Relaxed crystal structures

Hf3SiN2 (P63/mmc), relaxed in r2SCAN:
{"group": "P6_3/mmc", "cell": {"a": 3.172, "c": 18.78}, "sites": [["Hf", "2a", 0, 0, 0], ["Hf", "4f", "1/3", "2/3", 0.1402], ["Si", "2b", 0, 0, 0.25], ["N", "4f", "1/3", "2/3", 0.5685]]}

Zr3SiN2 (P63/mmc), relaxed in r2SCAN:
{"group": "P6_3/mmc", "cell": {"a": 3.227, "c": 18.995}, "sites": [["Zr", "2a", 0, 0, 0], ["Zr", "4f", "1/3", "2/3", 0.1395], ["Si", "2b", 0, 0, 0.25], ["N", "4f", "1/3", "2/3", 0.5688]]}

Hf3SnN2 (P63/mmc), relaxed in r2SCAN:
{"group": "P6_3/mmc", "cell": {"a": 3.194, "c": 20.145}, "sites": [["Hf", "2a", 0, 0, 0], ["Hf", "4f", "1/3", "2/3", 0.1307], ["Sn", "2b", 0, 0, 0.25], ["N", "4f", "1/3", "2/3", 0.563]]}

Zr3SnN2 (P63/mmc), relaxed in r2SCAN:
{"group": "P6_3/mmc", "cell": {"a": 3.245, "c": 20.31}, "sites": [["Zr", "2a", 0, 0, 0], ["Zr", "4f", "1/3", "2/3", 0.1303], ["Sn", "2b", 0, 0, 0.25], ["N", "4f", "1/3", "2/3", 0.5636]]}
